Relaxed structures: ZnIn3AsTe4

In ZnIn3AsTe4, one Zn atom in 4 was replaced by Ga, Cd or Sb. All runs used one cell of 36 atoms, in which the atoms and the lattice relaxed.

ZnIn3AsTe4 (P1), relaxed in PBEsol:
36
Lattice="6.098 6.8068 6.8377 -6.1158 6.8105 6.8355 -6.1027 -6.8271 6.863" pbc="T T T"
In 0.069 1.288 4.195
Te -1.762 -0.785 4.667
In -3.098 3.99 5.531
In 3.009 3.989 5.532
As -4.457 1.855 6.209
As 1.65 1.853 6.21
Zn -6.092 6.782 6.847
Zn 0.015 6.78 6.848
Zn -3.032 -0.038 6.861
Te -1.611 4.873 7.742
Te -4.658 -1.945 7.755
In -6.064 2.645 8.126
In 0.043 2.643 8.127
Te -7.51 0.368 8.896
Te -1.403 0.367 8.897
Te -4.463 7.186 8.883
Te 1.644 7.185 8.884
Te -7.425 -3.222 10.225
Te -4.378 3.596 10.212
Te 1.729 3.594 10.213
In -9.094 1.28 11.044
In -2.987 1.279 11.045
In 0.06 8.096 11.032
Te -4.818 -0.794 11.517
Te -1.771 6.024 11.504
In -6.154 3.981 12.38
In -0.047 3.979 12.381
As -7.513 1.846 13.059
As -1.406 1.844 13.06
Zn -3.041 6.771 13.698
Te -4.667 4.864 14.592
Te -1.62 11.682 14.578
In -9.12 2.635 14.975
In -3.013 2.634 14.977
Te -7.434 3.587 17.062
Te -4.827 6.015 18.354

Ga substituting for Zn in ZnIn3AsTe4 (P1), 1 in 4, relaxed in r2SCAN:
36
Lattice="6.1905 6.9096 6.9345 -6.2441 6.9089 6.9683 -6.2358 -6.9297 6.9958" pbc="T T T"
In 0.051 1.313 4.291
Te -1.753 -0.79 4.808
In 3.026 4.034 5.605
In -3.151 4.004 5.664
As -4.57 1.887 6.32
As 1.659 1.895 6.308
Zn -3.121 -0.017 6.961
Zn -0.019 6.901 6.955
Te -1.609 4.926 7.831
Te -4.714 -1.988 7.85
In 0.027 2.662 8.242
In -6.16 2.633 8.291
Te -1.495 0.419 9.024
Te -4.614 7.343 9.026
Te 1.59 7.339 9.026
Te -7.726 0.408 9.057
Te -7.64 -3.323 10.445
Te -4.529 3.583 10.438
Te 1.702 3.59 10.371
In -3.064 1.272 11.218
In 0.03 8.218 11.224
In -9.256 1.321 11.253
Te -4.901 -0.79 11.784
Te -1.798 6.136 11.758
In -6.297 4.024 12.635
In -0.052 4.054 12.575
As -7.689 1.88 13.297
As -1.497 1.922 13.273
Ga -0.062 -0.006 13.915
Zn -3.149 6.892 13.92
Te -4.741 4.926 14.813
Te -1.634 11.828 14.779
In -9.308 2.678 15.215
In -3.125 2.653 15.258
Te -7.681 3.578 17.39
Te -4.904 6.117 18.736

Ga substituting for Zn in ZnIn3AsTe4 (P1), 1 in 4, relaxed in PBEsol:
36
Lattice="6.0987 6.8268 6.8405 -6.1477 6.822 6.8747 -6.1442 -6.8462 6.9015" pbc="T T T"
In 0.032 1.292 4.226
Te -1.788 -0.797 4.695
In 2.989 3.993 5.509
In -3.101 3.967 5.572
As -4.493 1.849 6.24
As 1.647 1.856 6.226
Ga 6.092 6.827 6.841
Zn -3.063 -0.046 6.887
Zn -0.002 6.785 6.876
Te -4.701 -1.94 7.801
Te -1.635 4.89 7.781
In 0.018 2.642 8.139
In -6.075 2.621 8.192
Te -7.558 0.347 8.949
Te -1.422 0.352 8.917
Te -4.492 7.193 8.929
Te 1.619 7.19 8.918
Te 1.737 3.614 10.201
Te -7.47 -3.211 10.285
Te -4.404 3.604 10.28
In -3.036 1.243 11.052
In -9.132 1.294 11.093
In 0.017 8.11 11.061
Te -1.83 6.043 11.543
Te -4.889 -0.802 11.571
In -0.037 4.021 12.381
In -6.197 3.984 12.451
As -7.562 1.84 13.124
As -1.472 1.902 13.089
Zn -3.083 6.775 13.749
Te -1.662 11.709 14.635
Te -4.714 4.887 14.672
In -9.178 2.655 15.023
In -3.08 2.632 15.071
Te -7.505 3.599 17.131
Te -4.891 6.024 18.425

Cd substituting for Zn in ZnIn3AsTe4 (P1), 1 in 4, relaxed in r2SCAN:
36
Lattice="6.2134 6.9376 6.9493 -6.2304 6.9438 6.9434 -6.2142 -6.9428 6.9561" pbc="T T T"
In 0.088 1.308 4.286
Te -1.736 -0.778 4.785
In -3.118 4.036 5.619
In 3.036 4.035 5.63
As -4.534 1.912 6.287
As 1.651 1.906 6.317
Zn -3.101 -0.002 6.941
Cd -6.211 6.909 6.956
Te -4.674 -1.999 7.813
Te -1.575 4.942 7.794
In -6.176 2.637 8.218
In 0.051 2.688 8.258
Te -7.695 0.41 9.008
Te -1.494 0.46 9.019
Te 1.616 7.404 9.006
Te -4.465 7.398 9.127
Te -7.597 -3.37 10.373
Te -4.55 3.609 10.354
Te 1.692 3.584 10.417
In -9.221 1.323 11.209
In -3.056 1.353 11.201
In 0.082 8.288 11.214
Te -1.725 6.197 11.747
Te -4.834 -0.767 11.75
In -6.283 4.054 12.564
In -0.058 4.09 12.6
As -1.517 2.002 13.231
As -7.66 1.913 13.253
Zn -6.214 0.005 13.895
Zn -3.119 6.952 13.895
Te -4.731 4.966 14.729
Te -1.693 11.754 14.816
In -9.252 2.71 15.206
In -3.104 2.72 15.196
Te -7.612 3.636 17.36
Te -4.765 6.104 18.562

Cd substituting for Zn in ZnIn3AsTe4 (P1), 1 in 4, relaxed in PBEsol:
36
Lattice="6.1157 6.8368 6.858 -6.1362 6.8454 6.8533 -6.1176 -6.8535 6.8772" pbc="T T T"
In 0.07 1.278 4.221
Te -1.771 -0.79 4.675
In -3.07 3.993 5.528
In 2.996 3.989 5.54
As -4.455 1.869 6.212
As 1.635 1.862 6.241
Zn -3.039 -0.033 6.872
Cd -6.096 6.784 6.882
Zn 0.013 6.821 6.863
Te -1.607 4.898 7.749
Te -4.653 -1.949 7.778
In -6.088 2.619 8.125
In 0.042 2.663 8.164
Te -7.528 0.348 8.912
Te -1.422 0.391 8.924
Te 1.637 7.238 8.904
Te -4.35 7.237 9.025
Te -7.425 -3.266 10.23
Te -4.423 3.619 10.205
Te 1.718 3.596 10.268
In -9.096 1.292 11.061
In -3.025 1.315 11.053
In 0.063 8.155 11.06
Te -1.763 6.081 11.548
Te -4.824 -0.786 11.553
In -6.18 4.002 12.39
In -0.054 4.033 12.43
As -7.533 1.866 13.092
As -1.484 1.944 13.073
Zn -3.058 6.821 13.737
Te -4.711 4.913 14.601
Te -1.723 11.615 14.682
In -9.118 2.678 15.026
In -3.063 2.684 15.021
Te -7.441 3.634 17.126
Te -4.76 5.993 18.274

Sb substituting for Zn in ZnIn3AsTe4 (P1), 1 in 4, relaxed in r2SCAN:
36
Lattice="6.2105 6.9554 7.0569 -6.2214 6.9617 7.0459 -6.2055 -6.8904 6.9893" pbc="T T T"
In 0.073 1.339 4.457
Te -1.767 -0.747 4.872
In -3.108 4.005 5.634
In 3.039 4.063 5.767
As -4.554 1.932 6.359
As 1.646 1.937 6.473
Zn -3.125 0.019 7.039
Zn -0.042 6.952 7.056
Te -4.68 -1.988 7.92
Te -1.636 4.941 7.857
In -6.195 2.764 8.262
In 0.039 2.728 8.402
Te -7.642 0.498 9.053
Te -1.525 0.496 9.13
Te 1.538 7.39 9.164
Te -4.324 7.409 9.569
Te -7.585 -3.341 10.416
Te -4.588 3.648 10.461
Te 1.739 3.632 10.514
In -9.188 1.352 11.287
In -3.151 1.353 11.276
In 0.053 8.317 11.396
Te -4.9 -0.755 11.892
Te -1.696 6.186 11.943
In -6.306 4.071 12.696
In 0.029 4.087 12.761
As -1.627 2.1 13.317
As -7.711 1.947 13.406
Sb -11.938 0.477 13.854
Zn -3.097 6.983 14.079
Te -4.735 4.983 14.857
Te -1.621 11.965 14.94
In -3.144 2.722 15.398
In -9.238 2.752 15.43
Te -7.609 3.729 17.598
Te -4.7 6.073 18.462

Sb substituting for Zn in ZnIn3AsTe4 (P1), 1 in 4, relaxed in PBEsol:
36
Lattice="6.109 6.8358 6.9883 -6.1183 6.8396 6.9785 -6.1053 -6.7771 6.9274" pbc="T T T"
In 0.061 1.34 4.422
Te -1.796 -0.731 4.781
In -3.061 3.977 5.543
In 2.994 4.023 5.679
As -4.471 1.899 6.292
As 1.644 1.901 6.43
Zn -3.057 0.002 6.989
Zn -0.042 6.811 7.004
Te -1.683 4.887 7.834
Te -4.658 -1.913 7.914
In -6.073 2.743 8.201
In 0.036 2.711 8.338
Te -7.47 0.45 8.978
Te -1.451 0.431 9.052
Te 1.54 7.196 9.09
Te -4.21 7.23 9.527
Te -7.408 -3.196 10.295
Te -4.445 3.661 10.348
Te 1.803 3.676 10.358
In -9.06 1.333 11.159
In -3.111 1.307 11.163
In 0.03 8.139 11.286
Te -4.908 -0.767 11.729
Te -1.724 6.012 11.792
In -6.196 4.012 12.559
In 0.092 3.996 12.624
As -1.555 2.003 13.192
As -7.597 1.902 13.279
Sb -11.778 0.266 13.777
Zn -3.025 6.819 13.96
Te -4.699 4.904 14.774
Te -1.654 11.817 14.878
In -9.108 2.712 15.294
In -3.072 2.658 15.263
Te -7.435 3.704 17.412
Te -4.711 5.968 18.193
